Relaxed structures: K4PdAs2

Films of K4PdAs2 were cut with (0001) or (11-20) faces. Each has the bulk's composition, and bare surfaces. Indices refer to the conventional cell of the ordered crystal (R-3m). The in-plane lattice was held at the bulk's, and all atoms relaxed.

K4PdAs2 (R-3m), relaxed in PBEsol (Quantum ESPRESSO):
{"group": "R-3m", "cell": {"a": 5.53, "c": 27.474}, "sites": [["As", "6c", 0, 0, 0.0853], ["K", "6c", 0, 0, 0.2082], ["K", "6c", 0, 0, 0.3716], ["Pd", "3a", 0, 0, 0]]}

The (0001) surface of K4PdAs2 (R-3m), 9.2 Å film, relaxed in r2SCAN (VASP):
7
Lattice="5.6012 0 0 -2.8006 4.8508 0 0 0 19.8939" pbc="T T F"
K 0 0 6.511
As 2.801 1.617 7.594
K 0 3.234 8.909
Pd 2.801 1.617 9.947
K 0 0 10.985
As 2.801 1.617 12.3
K 0 3.234 13.383

The (0001) surface of K4PdAs2 (R-3m), 9.2 Å film, relaxed in PBEsol (Quantum ESPRESSO):
7
Lattice="5.53 0 0 -2.765 4.7891 0 0 0 19.8939" pbc="T T F"
K 0 0 6.535
As 2.765 1.596 7.595
K 0 3.193 8.917
Pd 2.765 1.596 9.947
K 0 0 10.976
As 2.765 1.596 12.299
K 0 3.193 13.359

The (11-20) surface of K4PdAs2 (R-3m), 8.3 Å film, relaxed in r2SCAN (VASP):
21
Lattice="9.7977 0.0002 0 -3.2024 9.1579 0 0 0 18.5586" pbc="T T F"
K 8.151 1.419 6.564
K 2.86 2.73 6.564
As 5.952 3.944 6.576
Pd -1.601 4.579 6.593
As 0.644 5.214 6.576
K 3.736 6.428 6.564
K -1.556 7.739 6.564
Pd 0 0 9.279
As 2.261 0.713 9.279
K 5.422 1.927 9.279
K -0.034 3.338 9.279
K 6.63 5.82 9.279
K 1.173 7.231 9.279
As 4.334 8.445 9.279
K 8.151 1.419 11.995
K 2.86 2.73 11.994
As 5.952 3.944 11.983
Pd -1.601 4.579 11.966
As 0.644 5.214 11.983
K 3.736 6.428 11.994
K -1.556 7.739 11.995

The (11-20) surface of K4PdAs2 (R-3m), 8.3 Å film, relaxed in PBEsol (Quantum ESPRESSO):
21
Lattice="9.6992 0.0094 0 -3.1616 9.0414 0 0 0 18.5586" pbc="T T F"
K 8.071 1.404 6.588
K 2.825 2.691 6.581
As 5.875 3.891 6.581
Pd -1.581 4.521 6.603
As 0.663 5.16 6.581
K 3.712 6.36 6.581
K -1.534 7.647 6.588
Pd 0 0 9.279
As 2.254 0.717 9.279
K 5.374 1.919 9.279
K -0.03 3.316 9.279
K 6.567 5.735 9.279
K 1.163 7.132 9.279
As 4.284 8.334 9.279
K 8.071 1.404 11.971
K 2.825 2.691 11.977
As 5.875 3.891 11.977
Pd -1.581 4.521 11.955
As 0.663 5.16 11.977
K 3.712 6.36 11.977
K -1.534 7.647 11.971
